Relaxed crystal structures

Ba2SnBi2 (Immm), relaxed in r2SCAN+rVV10:
{"group": "Immm", "cell": {"a": 4.859, "b": 7.508, "c": 10.314}, "sites": [["Ba", "4i", 0, 0, 0.2817], ["Sn", "2b", 0, 0.5, 0.5], ["Bi", "4g", 0, 0.29, 0]]}

Ba2MgGe2 (P4/mbm), relaxed in r2SCAN+rVV10:
{"group": "P4/mbm", "cell": {"a": 7.7, "c": 5.167}, "sites": [["Ba", "4h", 0.1731, 0.6731, 0.5], ["Mg", "2a", 0, 0, 0], ["Ge", "4g", 0.3829, 0.8829, 0]]}

Ba2SrHg2 (I4/mmm), relaxed in r2SCAN+rVV10:
{"group": "I4/mmm", "cell": {"a": 4.08, "c": 23.148}, "sites": [["Ba", "4e", 0, 0, 0.1678], ["Sr", "2a", 0, 0, 0], ["Hg", "4e", 0, 0, 0.4172]]}

Ba2Hg2Zn (Immm), relaxed in r2SCAN+rVV10:
{"group": "Immm", "cell": {"a": 4.428, "b": 7.086, "c": 10.26}, "sites": [["Ba", "4i", 0, 0, 0.3134], ["Zn", "2b", 0, 0.5, 0.5], ["Hg", "4g", 0, 0.2277, 0]]}

Ba2Mg2Hg (I4/mmm), relaxed in r2SCAN:
{"group": "I4/mmm", "cell": {"a": 4.205, "c": 21.37}, "sites": [["Ba", "4e", 0, 0, 0.4065], ["Mg", "4d", 0, 0.5, 0.25], ["Hg", "2a", 0, 0, 0]]}

Ba2MgCd2 (Immm), relaxed in r2SCAN+rVV10:
{"group": "Immm", "cell": {"a": 5.038, "b": 6.524, "c": 10.778}, "sites": [["Ba", "4i", 0, 0, 0.31], ["Mg", "2b", 0, 0.5, 0.5], ["Cd", "4g", 0, 0.2427, 0]]}

Ba2Cu2Hg (R-3m), relaxed in r2SCAN:
{"group": "R-3m", "cell": {"a": 4.464, "c": 27.1}, "sites": [["Ba", "6c", 0, 0, 0.4221], ["Cu", "6c", 0, 0, 0.1667], ["Hg", "3a", 0, 0, 0]]}

Ba2CaHg2 (P4/mbm), relaxed in r2SCAN+rVV10:
{"group": "P4/mbm", "cell": {"a": 9.221, "c": 4.437}, "sites": [["Ba", "4h", 0.1542, 0.6542, 0.5], ["Ca", "2a", 0, 0, 0], ["Hg", "4g", 0.3564, 0.8564, 0]]}

Ba2SrHg2 (P4/mbm), relaxed in r2SCAN+rVV10:
{"group": "P4/mbm", "cell": {"a": 9.419, "c": 4.435}, "sites": [["Ba", "4h", 0.1512, 0.6512, 0.5], ["Sr", "2a", 0, 0, 0], ["Hg", "4g", 0.3563, 0.8563, 0]]}
